Relaxed structures from a DFT study of CHCHO adsorbed on Ru(10-11)

They can include metastable forms and reference structures, such as a clean host or a free molecule. Learned potentials proposed many of the starting structures, and made any amorphous part.

A slab (C2H2ORu56), relaxed in rev-vdW-DF2 with the first 28 atoms held:
61
Lattice="9.7555 0 0 -4.8777 9.4871 0 0 0 22.5" pbc="T T F"
Ru 3.493 0 6
Ru 8.371 1.355 6
Ru 3.493 2.711 6
Ru -1.385 4.066 6
Ru 3.493 5.421 6
Ru -1.385 6.777 6
Ru 3.493 8.132 6
Ru 0.866 0 6.343
Ru 5.743 1.355 6.343
Ru 0.866 2.711 6.343
Ru 5.744 4.066 6.343
Ru 0.866 5.421 6.343
Ru 5.744 6.777 6.343
Ru 0.866 8.132 6.343
Ru 7.241 0 8.058
Ru 2.363 1.355 8.058
Ru 7.241 2.711 8.058
Ru 2.363 4.066 8.058
Ru -2.515 5.421 8.058
Ru 2.363 6.777 8.058
Ru -2.515 8.132 8.058
Ru 4.614 0 8.401
Ru -0.264 1.355 8.401
Ru 4.614 2.711 8.401
Ru -0.264 4.066 8.401
Ru 4.614 5.421 8.401
Ru -0.264 6.777 8.401
Ru 4.614 8.132 8.401
Ru 6.103 1.369 10.15
Ru 6.099 4.084 10.117
Ru 6.098 6.779 10.113
Ru 1.237 8.143 10.136
Ru 1.221 0.002 10.153
Ru 1.216 2.722 10.161
Ru 1.219 5.423 10.163
Ru 8.348 0.007 10.482
Ru 3.468 1.361 10.479
Ru 8.348 2.723 10.492
Ru 3.462 4.071 10.479
Ru -1.41 5.435 10.503
Ru 3.474 6.781 10.477
Ru -1.393 8.128 10.498
Ru 5.019 0.021 12.129
Ru 0.137 1.347 12.138
Ru 5.023 2.718 12.137
Ru 5.018 5.432 12.138
Ru 5.047 8.12 12.141
Ru 0.142 4.08 12.194
Ru 0.146 6.798 12.185
Ru 2.346 0.029 12.421
Ru 7.224 1.339 12.42
Ru 2.365 2.708 12.425
Ru 2.39 5.428 12.436
Ru 2.376 8.145 12.42
Ru 7.153 4.037 12.515
Ru -2.542 6.796 12.559
O -1.098 4.286 13.926
C -0.868 6.711 13.947
C -1.479 5.514 14.368
H -0.906 7.55 14.653
H -2.106 5.462 15.269

A slab (C2H2ORu56), relaxed in rev-vdW-DF2 with the first 28 atoms held:
61
Lattice="9.7555 0 0 -4.8777 9.4871 0 0 0 22.5" pbc="T T F"
Ru 3.493 0 6
Ru 8.371 1.355 6
Ru 3.493 2.711 6
Ru -1.385 4.066 6
Ru 3.493 5.421 6
Ru -1.385 6.777 6
Ru 3.493 8.132 6
Ru 0.866 0 6.343
Ru 5.743 1.355 6.343
Ru 0.866 2.711 6.343
Ru 5.744 4.066 6.343
Ru 0.866 5.421 6.343
Ru 5.744 6.777 6.343
Ru 0.866 8.132 6.343
Ru 7.241 0 8.058
Ru 2.363 1.355 8.058
Ru 7.241 2.711 8.058
Ru 2.363 4.066 8.058
Ru -2.515 5.421 8.058
Ru 2.363 6.777 8.058
Ru -2.515 8.132 8.058
Ru 4.614 0 8.401
Ru -0.264 1.355 8.401
Ru 4.614 2.711 8.401
Ru -0.264 4.066 8.401
Ru 4.614 5.421 8.401
Ru -0.264 6.777 8.401
Ru 4.614 8.132 8.401
Ru 1.218 2.716 10.144
Ru 1.237 5.421 10.128
Ru 1.225 8.138 10.142
Ru 1.229 0.009 10.161
Ru 6.096 1.361 10.152
Ru 6.089 4.073 10.152
Ru 6.116 6.786 10.169
Ru 8.345 0.002 10.491
Ru 3.471 1.355 10.491
Ru 8.346 2.716 10.486
Ru 3.481 4.073 10.491
Ru -1.405 5.436 10.49
Ru 3.473 6.782 10.484
Ru -1.396 8.141 10.486
Ru 0.138 1.367 12.142
Ru 5.018 2.721 12.148
Ru 0.137 4.077 12.132
Ru 5.029 5.431 12.143
Ru 0.143 6.763 12.144
Ru 4.987 8.131 12.134
Ru 5.012 0.012 12.203
Ru 7.244 1.404 12.426
Ru 2.336 2.727 12.418
Ru 7.226 4.078 12.425
Ru 2.374 5.39 12.416
Ru 2.325 0.088 12.5
Ru -2.506 6.745 12.502
Ru 2.392 8.136 12.459
C 0.411 7.989 13.762
O -2.013 8.243 13.981
C -0.739 8.702 14.209
H 1.287 8.046 14.463
H -0.699 9.413 15.044

A slab (C2H2ORu56), relaxed in rev-vdW-DF2 with the first 28 atoms held:
61
Lattice="9.7555 0 0 -4.8777 9.4871 0 0 0 22.5" pbc="T T F"
Ru 3.493 0 6
Ru 8.371 1.355 6
Ru 3.493 2.711 6
Ru -1.385 4.066 6
Ru 3.493 5.421 6
Ru -1.385 6.777 6
Ru 3.493 8.132 6
Ru 0.866 0 6.343
Ru 5.743 1.355 6.343
Ru 0.866 2.711 6.343
Ru 5.744 4.066 6.343
Ru 0.866 5.421 6.343
Ru 5.744 6.777 6.343
Ru 0.866 8.132 6.343
Ru 7.241 0 8.058
Ru 2.363 1.355 8.058
Ru 7.241 2.711 8.058
Ru 2.363 4.066 8.058
Ru -2.515 5.421 8.058
Ru 2.363 6.777 8.058
Ru -2.515 8.132 8.058
Ru 4.614 0 8.401
Ru -0.264 1.355 8.401
Ru 4.614 2.711 8.401
Ru -0.264 4.066 8.401
Ru 4.614 5.421 8.401
Ru -0.264 6.777 8.401
Ru 4.614 8.132 8.401
Ru 6.084 1.371 10.092
Ru 6.114 4.062 10.129
Ru 1.217 0.019 10.16
Ru 1.224 2.72 10.166
Ru 1.217 5.425 10.159
Ru 6.098 6.777 10.154
Ru 1.22 8.147 10.153
Ru 8.349 0.021 10.501
Ru 3.47 1.361 10.473
Ru 8.35 2.706 10.506
Ru 3.468 4.076 10.476
Ru -1.405 5.422 10.493
Ru 3.468 6.782 10.481
Ru -1.414 8.139 10.482
Ru 5.024 0.019 12.138
Ru 5.057 2.704 12.135
Ru 5.036 5.417 12.141
Ru 0.129 6.798 12.133
Ru 5.012 8.118 12.136
Ru 0.14 1.363 12.23
Ru 0.169 4.088 12.181
Ru 2.422 2.712 12.431
Ru 2.375 5.447 12.421
Ru -2.54 6.804 12.425
Ru 2.336 8.113 12.42
Ru -2.509 9.486 12.425
Ru 7.193 1.315 12.534
Ru 7.194 4.09 12.515
O -0.979 3.889 13.929
C 8.633 1.457 13.975
C -0.492 2.678 14.283
H 8.845 0.626 14.659
H 0.303 2.748 15.039

A slab (C2H2ORu56), relaxed in rev-vdW-DF2 with the first 28 atoms held:
61
Lattice="9.7555 0 0 -4.8777 9.4871 0 0 0 22.5" pbc="T T F"
Ru 3.493 0 6
Ru 8.371 1.355 6
Ru 3.493 2.711 6
Ru -1.385 4.066 6
Ru 3.493 5.421 6
Ru -1.385 6.777 6
Ru 3.493 8.132 6
Ru 0.866 0 6.343
Ru 5.743 1.355 6.343
Ru 0.866 2.711 6.343
Ru 5.744 4.066 6.343
Ru 0.866 5.421 6.343
Ru 5.744 6.777 6.343
Ru 0.866 8.132 6.343
Ru 7.241 0 8.058
Ru 2.363 1.355 8.058
Ru 7.241 2.711 8.058
Ru 2.363 4.066 8.058
Ru -2.515 5.421 8.058
Ru 2.363 6.777 8.058
Ru -2.515 8.132 8.058
Ru 4.614 0 8.401
Ru -0.264 1.355 8.401
Ru 4.614 2.711 8.401
Ru -0.264 4.066 8.401
Ru 4.614 5.421 8.401
Ru -0.264 6.777 8.401
Ru 4.614 8.132 8.401
Ru 6.096 4.074 10.145
Ru 1.224 0.012 10.155
Ru 6.104 1.367 10.151
Ru 1.229 2.723 10.162
Ru 1.229 5.426 10.161
Ru 6.104 6.783 10.15
Ru 1.225 8.136 10.154
Ru 8.352 0.005 10.482
Ru 3.483 1.352 10.472
Ru -1.378 2.732 10.495
Ru 3.46 4.071 10.484
Ru -1.379 5.413 10.495
Ru 3.482 6.791 10.473
Ru -1.403 8.141 10.483
Ru 5.01 0.011 12.143
Ru 0.138 1.346 12.141
Ru 5.016 2.704 12.135
Ru 5.013 5.439 12.136
Ru 0.137 6.801 12.14
Ru 5.013 8.135 12.144
Ru 0.086 4.073 12.212
Ru 2.349 0.009 12.425
Ru 7.225 1.361 12.422
Ru 7.187 4.074 12.408
Ru -2.532 6.785 12.421
Ru 2.349 8.139 12.423
Ru 2.377 2.696 12.483
Ru 2.377 5.449 12.486
C 2.422 4.063 14.102
O 0.043 4.108 14.286
H 3.333 4.061 14.715
C 1.207 4.117 14.822
H 1.209 4.169 15.927

A slab (C2H2ORu56), relaxed in rev-vdW-DF2 with the first 28 atoms held:
61
Lattice="9.7555 0 0 -4.8777 9.4871 0 0 0 22.5" pbc="T T F"
Ru 3.493 0 6
Ru 8.371 1.355 6
Ru 3.493 2.711 6
Ru -1.385 4.066 6
Ru 3.493 5.421 6
Ru -1.385 6.777 6
Ru 3.493 8.132 6
Ru 0.866 0 6.343
Ru 5.743 1.355 6.343
Ru 0.866 2.711 6.343
Ru 5.744 4.066 6.343
Ru 0.866 5.421 6.343
Ru 5.744 6.777 6.343
Ru 0.866 8.132 6.343
Ru 7.241 0 8.058
Ru 2.363 1.355 8.058
Ru 7.241 2.711 8.058
Ru 2.363 4.066 8.058
Ru -2.515 5.421 8.058
Ru 2.363 6.777 8.058
Ru -2.515 8.132 8.058
Ru 4.614 0 8.401
Ru -0.264 1.355 8.401
Ru 4.614 2.711 8.401
Ru -0.264 4.066 8.401
Ru 4.614 5.421 8.401
Ru -0.264 6.777 8.401
Ru 4.614 8.132 8.401
Ru 1.225 0.007 10.149
Ru 1.219 2.715 10.147
Ru 6.105 6.788 10.143
Ru 6.101 1.368 10.162
Ru 6.101 4.07 10.15
Ru 1.226 5.429 10.154
Ru 1.235 8.141 10.165
Ru 8.341 0.008 10.495
Ru 3.492 1.356 10.488
Ru 8.355 2.717 10.489
Ru 3.47 4.07 10.486
Ru -1.4 5.427 10.486
Ru 3.485 6.766 10.466
Ru -1.384 8.148 10.492
Ru 0.135 1.359 12.142
Ru 5.002 2.736 12.146
Ru 0.138 4.064 12.145
Ru 5.002 5.435 12.142
Ru 0.117 6.753 12.139
Ru 4.99 8.128 12.139
Ru 0.14 9.472 12.186
Ru 2.329 0.002 12.423
Ru 2.342 2.711 12.422
Ru 7.216 4.098 12.417
Ru 2.351 5.411 12.427
Ru -2.545 6.789 12.42
Ru 7.277 1.413 12.488
Ru 2.362 8.115 12.483
C 0.963 8.72 13.999
O 7.072 1.214 14.53
H 0.409 7.933 14.537
C 6.428 0.169 14.886
H 6.344 0.024 15.98
